Relaxed crystal structures

CsAgZrTe3 (Cmcm), relaxed in r2SCAN:
{"group": "Cmcm", "cell": {"a": 4.272, "b": 17.107, "c": 11.259}, "sites": [["Cs", "4c", 0, 0.248, 0.25], ["Zr", "4a", 0, 0, 0], ["Ag", "4c", 0, 0.5401, 0.25], ["Te", "4c", 0, 0.9368, 0.25], ["Te", "8f", 0, 0.3825, 0.5375]]}

CsNaZrTe3 (Cmcm), relaxed in r2SCAN:
{"group": "Cmcm", "cell": {"a": 4.349, "b": 16.864, "c": 11.765}, "sites": [["Cs", "4c", 0, 0.26, 0.25], ["Zr", "4a", 0, 0, 0], ["Na", "4c", 0, 0.5574, 0.25], ["Te", "4c", 0, 0.9466, 0.25], ["Te", "8f", 0, 0.381, 0.5235]]}

CsNaThTe3 (Cmcm), relaxed in r2SCAN:
{"group": "Cmcm", "cell": {"a": 4.726, "b": 16.637, "c": 12.324}, "sites": [["Cs", "4c", 0, 0.2627, 0.25], ["Th", "4a", 0, 0, 0], ["Na", "4c", 0, 0.5523, 0.25], ["Te", "4c", 0, 0.9469, 0.25], ["Te", "8f", 0, 0.3745, 0.5322]]}

CsCaLaTe3 (Cmcm), relaxed in r2SCAN:
{"group": "Cmcm", "cell": {"a": 4.943, "b": 16.976, "c": 12.706}, "sites": [["Cs", "4c", 0, 0.2593, 0.25], ["La", "4a", 0, 0, 0], ["Ca", "4c", 0, 0.5386, 0.25], ["Te", "4c", 0, 0.9381, 0.25], ["Te", "8f", 0, 0.3764, 0.5442]]}

CsLiThTe3 (Cmcm), relaxed in r2SCAN:
{"group": "Cmcm", "cell": {"a": 4.626, "b": 16.652, "c": 12.018}, "sites": [["Cs", "4c", 0, 0.2581, 0.25], ["Th", "4a", 0, 0, 0], ["Li", "4c", 0, 0.5376, 0.25], ["Te", "4c", 0, 0.9449, 0.25], ["Te", "8f", 0, 0.377, 0.5519]]}
